Relaxed surfaces of Ta3Co2Au2 (I4/mmm)

Miller indices refer to the conventional cell with roughly a = 3.1 Å, c = 23.5 Å. A slab's termination, or an adsorbate's site, needn't be the most stable one. Unless it was free, the lattice is the bulk crystal's, which may come from another functional.

A (001) slab (8 Au, 8 Co and 12 Ta atoms), relaxed in r2SCAN:
28
Lattice="2.9912 0 0 0 11.9153 0 0 0 25.208" pbc="T T F"
Au 0 0.005 7.493
Au 0 2.974 7.493
Au 0 5.963 7.493
Au 0 8.931 7.493
Ta 1.496 1.489 9.413
Ta 1.496 4.468 9.392
Ta 1.496 7.447 9.413
Ta 1.496 10.426 9.392
Co 0 3.007 11.048
Co 0 5.93 11.047
Co 0 8.964 11.048
Co 0 11.887 11.047
Ta 1.496 1.489 12.604
Ta 1.496 4.468 12.604
Ta 1.496 7.447 12.604
Ta 1.496 10.426 12.604
Co 0 3.007 14.161
Co 0 5.93 14.16
Co 0 8.964 14.161
Co 0 11.888 14.16
Ta 1.496 1.489 15.795
Ta 1.496 4.468 15.816
Ta 1.496 7.447 15.795
Ta 1.496 10.426 15.816
Au 0 0.005 17.715
Au 0 2.974 17.715
Au 0 5.963 17.715
Au 0 8.931 17.715
